Relaxed surfaces of ZrGe7O16 (Immm)

Miller indices refer to the conventional cell with roughly a = 6.3 Å, b = 6.3 Å, c = 11.7 Å. A slab's termination, or an adsorbate's site, needn't be the most stable one. Unless it was free, the lattice is the bulk crystal's, which may come from another functional.

A (110) slab (21 Ge, 48 O and 3 Zr atoms), relaxed in r2SCAN with the first 28 atoms held:
72
Lattice="7.3634 0 0 -1.9052 7.1126 0 0 0 27.9857" pbc="T T F"
O 4.514 3.238 11.521
O 1.96 5.199 11.521
O 4.142 0.646 11.982
O 1.812 2.361 12.04
O -0.448 4.168 11.982
O 4.563 5.946 12.004
Ge 2.473 0.813 12.854
Ge 0.145 2.599 12.854
Ge 5.234 4.344 12.854
Ge 2.842 6.18 12.854
O 0.806 1.05 13.669
O 5.839 2.765 13.726
O 3.513 4.578 13.705
O 1.16 6.356 13.726
O 5.467 0.173 14.188
O 3.274 1.913 14.233
O 1 3.657 14.233
O -1.247 5.325 14.188
Ge 4.925 1.718 15.096
Ge 2.655 3.46 15.096
Ge 0.385 5.202 15.096
Zr 5.384 7.016 15.096
O 6.557 1.594 16.003
O 4.309 3.262 15.958
O 2.036 5.007 15.958
O -0.157 6.746 16.003
O 4.15 0.563 16.465
O -0.53 4.154 16.465
O 3.983 0.387 7.418
O -0.657 3.948 7.418
O 4.636 6.041 7.408
O 1.63 2.124 7.524
Ge 5.324 4.62 8.304
Ge 3.085 6.338 8.304
Ge 2.508 0.816 8.475
Ge 0.139 2.634 8.475
O 3.499 4.559 8.903
O 5.779 2.637 9.207
O 1.052 6.264 9.207
O 0.716 0.933 9.328
O 3.381 1.792 9.741
O 0.856 3.729 9.741
O 5.603 0.045 9.824
O -1.406 5.424 9.824
Ge 5.053 1.674 10.62
Zr 2.731 3.558 10.584
Ge 0.309 5.314 10.62
Ge 5.409 7.048 10.676
O 6.672 1.468 11.528
O -0.308 6.825 11.528
O 1.807 2.355 16.454
O 4.472 5.827 16.529
Ge 2.498 0.783 17.314
Ge 0.11 2.616 17.314
Ge 5.132 4.299 17.35
Ge 2.825 6.07 17.35
O 0.724 0.944 18.062
O 5.728 2.719 18.157
O 3.435 4.476 18.235
O 1.144 6.237 18.157
O 3.249 1.646 18.748
O 0.749 3.565 18.748
O 5.884 5.32 18.727
O 3.617 7.06 18.727
Ge 5.444 7.094 19.439
Ge 5.059 1.649 19.487
Ge 0.284 5.314 19.487
Zr 2.658 3.464 19.797
O 6.564 1.249 20.415
O -0.492 6.663 20.415
O 4.31 2.78 20.639
O 1.57 4.882 20.639

A (100) slab (28 Ge, 64 O and 4 Zr atoms), relaxed in r2SCAN:
96
Lattice="6.2964 0 0 0 11.6831 0 0 0 27.0571" pbc="T T F"
O 0 0 7.314
O 0 2.887 7.462
O 0 8.796 7.462
O 0 5.842 7.615
Ge 0 1.411 8.421
Ge 0 10.272 8.421
O 1.947 4.178 8.598
O 4.35 4.178 8.598
Ge 0 4.295 8.618
Ge 0 7.388 8.618
O 1.947 7.505 8.598
O 4.35 7.505 8.598
O 1.98 1.409 8.673
O 4.317 1.409 8.673
O 1.98 10.275 8.673
O 4.317 10.275 8.673
Zr 3.148 5.842 8.776
Ge 3.148 0 9.002
Ge 3.148 2.834 8.976
Ge 3.148 8.849 8.976
O 0 0 9.745
O 0 2.923 9.967
O 0 5.842 9.992
O 0 8.76 9.967
O 3.148 5.842 10.744
O 3.148 0 10.814
O 3.148 2.944 10.776
O 3.148 8.739 10.776
Zr 0 0 11.752
Ge 0 2.986 11.817
Ge 0 5.842 11.837
Ge 0 8.698 11.817
O 1.286 1.591 11.929
O 5.01 1.591 11.929
O 1.23 4.407 11.948
O 5.066 4.407 11.948
O 1.23 7.276 11.948
O 5.066 7.276 11.948
O 1.286 10.092 11.929
O 5.01 10.092 11.929
Ge 3.148 4.388 12.031
Ge 3.148 7.295 12.031
Ge 3.148 1.51 12.079
Ge 3.148 10.173 12.079
O 3.148 0 13.209
O 3.148 2.956 13.239
O 3.148 5.842 13.153
O 3.148 8.727 13.239
O 0 2.886 13.819
O 0 5.842 13.848
O 0 8.797 13.819
O 0 0 13.904
Ge 0 1.453 15.026
Ge 0 4.331 14.978
Ge 0 7.352 14.978
Ge 0 10.23 15.026
O 1.918 1.434 15.109
O 4.378 1.434 15.109
O 1.862 4.251 15.128
O 4.434 4.251 15.128
O 1.862 7.432 15.128
O 4.434 7.432 15.128
O 1.918 10.249 15.109
O 4.378 10.249 15.109
Ge 3.148 0 15.22
Ge 3.148 2.856 15.24
Ge 3.148 8.827 15.24
Zr 3.148 5.842 15.305
O 0 5.842 16.243
O 0 0 16.313
O 0 2.897 16.281
O 0 8.786 16.281
O 3.148 0 17.065
O 3.148 2.918 17.09
O 3.148 8.765 17.09
O 3.148 5.842 17.312
Ge 0 3.007 18.081
Ge 0 5.842 18.055
Ge 0 8.676 18.081
Zr 0 0 18.281
Ge 3.148 1.547 18.439
O 1.169 4.433 18.384
O 5.128 4.433 18.384
O 1.169 7.25 18.384
O 5.128 7.25 18.384
Ge 3.148 10.137 18.439
O 1.202 1.663 18.459
O 5.095 1.663 18.459
O 1.202 10.02 18.459
O 5.095 10.02 18.459
Ge 3.148 4.43 18.636
Ge 3.148 7.253 18.636
O 3.148 0 19.442
O 3.148 2.955 19.595
O 3.148 8.728 19.595
O 3.148 5.842 19.743

A (121) slab (28 Ge, 64 O and 4 Zr atoms), relaxed in r2SCAN with the first 37 atoms held:
96
Lattice="7.3634 0 0 -0.861 11.6168 0 0 0 26.8146" pbc="T T F"
Ge 6.357 11.42 11.308
O 5.696 9.677 11.463
Ge 4.212 6.395 11.636
O 1.036 8.668 11.602
O 0.288 4.273 11.683
O 2.801 3.219 11.815
Ge 2.13 1.414 11.982
O 0.663 11.237 12.177
Zr 6.577 8.069 12.336
O 3.229 10.255 12.316
O 2.561 5.882 12.356
O 5.127 4.9 12.495
Ge 4.521 3.107 12.69
O 3.85 1.301 12.857
O 6.363 0.248 12.989
Ge 1.577 9.742 13.036
O 4.754 7.47 13.069
O 0.093 6.46 13.209
Ge 6.796 4.717 13.364
O 1.247 1.804 13.591
O 6.203 2.933 13.563
Ge 3.847 11.35 13.708
O -0.055 9.278 13.826
O 2.353 8.149 13.854
Ge 1.76 6.365 14.053
O 1.099 4.622 14.207
O 3.802 3.613 14.347
Ge 6.979 1.34 14.38
O 2.193 10.835 14.428
O 4.706 9.781 14.56
Ge 4.035 7.976 14.726
O 3.429 6.182 14.922
O 5.327 0.827 15.101
Zr 1.979 3.014 15.08
O 5.995 5.2 15.06
O -0.331 11.462 15.239
Ge 6.426 9.669 15.434
O 0.502 10.549 7.533
O 3.69 0.418 7.972
O 5.403 6.428 8.141
O 4.098 3.458 8.192
Ge -0.719 9.797 8.543
Ge 4.736 4.89 8.797
O 4.988 9.43 8.801
O 6.564 2.073 8.863
Ge 1.536 11.353 8.911
O 0.156 8.216 8.966
Zr 4.67 1.697 9.193
Ge 6.794 6.482 9.33
O 6.401 4.685 9.455
O 1.402 3.646 9.618
O 2.421 9.799 9.564
O -0.097 10.907 9.8
O 1.195 6.383 9.976
Ge 1.778 8.137 10.084
Ge 7.134 3.058 10.239
O 3.657 5.333 10.215
O 2.852 0.942 10.278
O 4.69 11.587 10.376
Ge 4.124 9.855 10.463
O 3.497 7.961 10.67
O 5.862 6.896 10.813
O 5.314 2.763 10.999
Ge 1.953 4.638 10.97
O 0.44 1.568 11.18
O 5.777 7.833 15.475
Ge 4.334 4.742 15.733
O 0.946 6.838 15.653
O 0.147 2.408 15.821
O 2.865 1.428 16.104
O 0.757 9.518 16.263
Ge 1.342 11.262 16.3
Ge 6.65 6.423 16.407
O 3.263 8.33 16.445
O 2.689 4.198 16.581
Ge 4.582 1.207 16.708
O 5.058 3.096 16.774
O 5.593 10.066 17.002
O -0.004 4.806 17.24
O 4.887 5.764 17.172
Ge 1.454 8.004 17.171
O 3.05 11.205 17.186
Ge 6.819 3.002 17.367
O -0.211 7.491 17.724
O 6.113 1.238 17.796
O 1.322 0.067 17.892
O 2.127 6.376 17.98
Ge 1.711 4.553 18.093
Ge 6.184 11.271 18.184
Zr 3.923 9.342 18.282
O 0.846 3.005 18.527
Ge 3.807 6.141 18.59
O 2.035 8.994 18.556
O 3.175 4.6 19.225
O 4.455 7.575 19.218
O 5.145 10.633 19.403
